Relaxed structures: In0.5Ga0.5As0.0625Sb0.9375/AlSb on In0.125Al0.875Sb(001)

Each layer is strained to the substrate's lattice, and an alloy is one quasirandom cell.

A superlattice of the two layers (Al24As2Ga12In12Sb46), relaxed in r2SCAN:
96
Lattice="8.7823 0 0 0 8.7823 0 0 0 37.4618" pbc="T T T"
Ga 0.028 4.375 0.697
Ga 4.369 4.38 0.691
In 0.112 0.021 0.845
Ga 4.276 0.031 0.8
Sb 6.587 4.387 2.15
Sb 2.205 4.318 2.231
Sb 6.469 8.781 2.283
As 2.318 0.093 2.352
Ga 2.253 2.145 3.793
In 2.248 6.653 3.836
In 6.556 2.235 3.922
In 6.542 6.541 3.922
Sb 0.143 2.178 5.396
Sb 4.268 2.278 5.526
Sb 0.025 6.604 5.524
Sb 4.369 6.487 5.657
In 0.046 0.044 7.193
In 4.355 0.033 7.2
In 0.052 4.349 7.162
Ga 4.33 4.341 7.188
Sb 6.488 4.29 8.736
Sb 6.592 0.106 8.851
Sb 2.287 4.387 8.856
Sb 2.2 8.779 8.966
Ga 2.223 2.227 10.399
Ga 6.547 2.224 10.403
Ga 2.231 6.549 10.408
In 6.55 6.565 10.411
Sb 0.006 2.285 11.852
Sb 4.37 2.191 11.962
Sb 0.111 6.501 11.962
Sb 4.275 6.61 12.073
In 0.122 0.043 13.543
Ga 0.042 4.354 13.479
Ga 4.358 4.364 13.488
Ga 4.264 0.05 13.573
Sb 6.593 4.384 14.922
Sb 6.497 0.003 14.999
Sb 2.2 4.284 15.039
As 2.286 0.118 15.105
Ga 2.224 2.12 16.604
In 2.221 6.669 16.569
In 6.578 2.214 16.673
In 6.571 6.563 16.661
Sb 0.116 2.173 18.24
Sb 4.292 2.189 18.279
Sb 0.03 6.599 18.316
Sb 4.367 6.582 18.359
Al 0.02 0.014 19.815
Al 4.378 0.014 19.828
Al 0.043 4.369 19.782
Al 4.354 4.366 19.83
Sb 6.594 0.018 21.332
Sb 6.601 4.367 21.3
Sb 2.194 0 21.372
Sb 2.186 4.384 21.382
Al 6.593 6.578 22.841
Al 2.192 2.19 22.902
Al 6.593 2.199 22.878
Al 2.193 6.586 22.894
Sb 4.398 2.196 24.413
Sb 8.777 2.194 24.422
Sb 4.405 6.582 24.398
Sb 8.771 6.584 24.406
Al 4.395 4.393 25.941
Al 8.779 4.393 25.944
Al 4.396 8.777 25.937
Al 8.777 8.777 25.942
Sb 2.196 4.392 27.471
Sb 6.586 4.391 27.475
Sb 2.195 8.779 27.469
Sb 6.586 8.781 27.473
Al 2.193 2.195 29.006
Al 6.587 2.194 29.002
Al 2.193 6.586 29.005
Al 6.587 6.587 29.002
Sb 4.395 2.192 30.533
Sb 8.776 2.198 30.542
Sb 4.394 6.591 30.528
Sb 8.777 6.585 30.538
Al 4.4 4.395 32.052
Al 8.767 4.394 32.079
Al 4.393 8.78 32.067
Al 8.776 8.779 32.069
Sb 2.208 4.396 33.567
Sb 6.566 4.403 33.626
Sb 2.194 8.78 33.589
Sb 6.584 8.773 33.611
Al 2.206 2.207 35.095
Al 6.566 2.186 35.137
Al 2.207 6.578 35.11
Al 6.565 6.599 35.182
Sb 0.015 2.251 36.6
Sb 0.032 6.536 36.64
Sb 4.364 2.177 36.665
Sb 4.346 6.619 36.706
